Relaxed structures: VWAsP

Films of VWAsP with (010) faces were cut to different thicknesses. Each has the bulk's composition, and bare surfaces. Indices refer to the conventional cell of the ordered crystal (Pmn21). The in-plane lattice was held at the bulk's, and all atoms relaxed.

VWAsP (Pmn21), relaxed in PBEsol:
{"group": "Pmn2_1", "cell": {"a": 3.26, "b": 5.705, "c": 6.251}, "sites": [["As", "2a", 0, 0.567, 0.747], ["P", "2a", 0, 0.0573, 0.3868], ["V", "2a", 0, 0.2311, 0.0007], ["W", "2a", 0, 0.7541, 0.129]]}

VWAsP (Pmn21), relaxed in r2SCAN+D3(BJ)-ATM:
{"group": "Pmn2_1", "cell": {"a": 3.303, "b": 5.74, "c": 6.22}, "sites": [["As", "2a", 0, 0.5642, 0.744], ["P", "2a", 0, 0.0542, 0.3905], ["V", "2a", 0, 0.2312, 0.9991], ["W", "2a", 0, 0.7539, 0.13]]}

The (010) surface of VWAsP (Pmn21), 5.7 Å film, relaxed in r2SCAN:
8
Lattice="6.2324 0 0 0 3.3202 0 0 0 17.9393" pbc="T T F"
As 1.564 0 6.53
W 5.351 0 7.668
V 3.187 1.66 7.709
P 0.72 1.66 8.477
P 3.836 0 9.462
V 0.071 0 10.23
W 2.235 1.66 10.271
As 4.68 1.66 11.409

The (010) surface of VWAsP (Pmn21), 5.7 Å film, relaxed in PBEsol:
8
Lattice="6.2506 0 0 0 3.2599 0 0 0 17.9393" pbc="T T F"
As 1.563 0 6.55
W 5.359 0 7.665
V 3.194 1.63 7.722
P 0.739 1.63 8.467
P 3.864 0 9.472
V 0.068 0 10.217
W 2.233 1.63 10.274
As 4.688 1.63 11.389

The (010) surface of VWAsP (Pmn21), 5.7 Å film, relaxed in r2SCAN+D3(BJ)-ATM:
8
Lattice="6.2196 0 0 0 3.3034 0 0 0 17.9393" pbc="T T F"
As 1.561 0 6.532
W 5.337 0 7.663
V 3.182 1.652 7.708
P 0.72 1.652 8.48
P 3.83 0 9.46
V 0.072 0 10.231
W 2.227 1.652 10.276
As 4.671 1.652 11.407

The (010) surface of VWAsP (Pmn21), 11.4 Å film, relaxed in r2SCAN:
16
Lattice="6.2324 0 0 0 3.3202 0 0 0 23.6435" pbc="T T F"
As 1.595 0 6.53
V 3.221 1.66 7.618
W 5.446 0 7.67
P 0.79 1.66 8.49
P 3.741 0 9.295
V 6.182 0 10.209
W 2.239 1.66 10.354
As 4.662 1.66 11.457
As 1.546 0 12.187
W 5.355 0 13.29
V 3.066 1.66 13.434
P 0.625 1.66 14.348
P 3.906 0 15.153
V 0.105 0 16.025
W 2.33 1.66 15.974
As 4.712 1.66 17.114

The (010) surface of VWAsP (Pmn21), 11.4 Å film, relaxed in PBEsol:
16
Lattice="6.2506 0 0 0 3.2599 0 0 0 23.6435" pbc="T T F"
As 1.591 0 6.572
V 3.224 1.63 7.649
W 5.452 0 7.684
P 0.805 1.63 8.509
P 3.774 0 9.329
V 6.201 0 10.224
W 2.254 1.63 10.369
As 4.659 1.63 11.438
As 1.534 0 12.206
W 5.38 0 13.275
V 3.075 1.63 13.42
P 0.648 1.63 14.315
P 3.93 0 15.135
V 0.099 0 15.994
W 2.326 1.63 15.96
As 4.716 1.63 17.072

The (010) surface of VWAsP (Pmn21), 11.4 Å film, relaxed in r2SCAN+D3(BJ)-ATM:
16
Lattice="6.2196 0 0 0 3.3034 0 0 0 23.6435" pbc="T T F"
As 1.591 0 6.542
V 3.216 1.652 7.63
W 5.429 0 7.671
P 0.787 1.652 8.5
P 3.742 0 9.311
V 6.17 0 10.218
W 2.235 1.652 10.359
As 4.651 1.652 11.452
As 1.541 0 12.191
W 5.345 0 13.284
V 3.06 1.652 13.425
P 0.632 1.652 14.332
P 3.896 0 15.143
V 0.106 0 16.014
W 2.319 1.652 15.972
As 4.701 1.652 17.102

The (010) surface of VWAsP (Pmn21), 17.1 Å film, relaxed in r2SCAN:
24
Lattice="6.2324 0 0 0 3.3202 0 0 0 29.3478" pbc="T T F"
As 1.616 0 6.497
W 5.472 0 7.633
V 3.237 1.66 7.586
P 0.822 1.66 8.452
P 3.764 0 9.259
V 6.199 0 10.161
W 2.26 1.66 10.329
As 4.705 1.66 11.425
As 1.538 0 12.147
W 5.381 0 13.264
V 3.087 1.66 13.332
P 0.619 1.66 14.382
P 3.735 0 14.965
V 6.203 0 16.016
W 2.265 1.66 16.083
As 4.654 1.66 17.201
As 1.588 0 17.923
W 5.376 0 19.018
V 3.083 1.66 19.186
P 0.648 1.66 20.089
P 3.938 0 20.896
W 2.356 1.66 21.715
V 0.121 0 21.761
As 4.732 1.66 22.851

The (010) surface of VWAsP (Pmn21), 17.1 Å film, relaxed in PBEsol:
24
Lattice="6.2506 0 0 0 3.2599 0 0 0 29.3478" pbc="T T F"
As 1.609 0 6.566
V 3.237 1.63 7.645
W 5.478 0 7.678
P 0.834 1.63 8.501
P 3.794 0 9.319
V 6.214 0 10.206
W 2.276 1.63 10.371
As 4.695 1.63 11.432
As 1.526 0 12.192
W 5.404 0 13.276
V 3.089 1.63 13.349
P 0.658 1.63 14.355
P 3.783 0 14.993
V 6.214 0 15.999
W 2.279 1.63 16.072
As 4.652 1.63 17.156
As 1.569 0 17.916
W 5.401 0 18.976
V 3.088 1.63 19.141
P 0.668 1.63 20.029
P 3.959 0 20.847
V 0.112 0 21.703
W 2.353 1.63 21.67
As 4.735 1.63 22.781

The (010) surface of VWAsP (Pmn21), 17.1 Å film, relaxed in r2SCAN+D3(BJ)-ATM:
24
Lattice="6.2196 0 0 0 3.3034 0 0 0 29.3478" pbc="T T F"
As 1.611 0 6.52
W 5.454 0 7.645
V 3.232 1.652 7.609
P 0.817 1.652 8.472
P 3.764 0 9.285
V 6.186 0 10.182
W 2.256 1.652 10.345
As 4.691 1.652 11.431
As 1.534 0 12.162
W 5.371 0 13.267
V 3.08 1.652 13.338
P 0.626 1.652 14.375
P 3.736 0 14.973
V 6.19 0 16.01
W 2.261 1.652 16.08
As 4.644 1.652 17.186
As 1.581 0 17.917
W 5.365 0 19.003
V 3.076 1.652 19.166
P 0.654 1.652 20.062
P 3.927 0 20.875
V 0.122 0 21.739
W 2.344 1.652 21.702
As 4.721 1.652 22.828
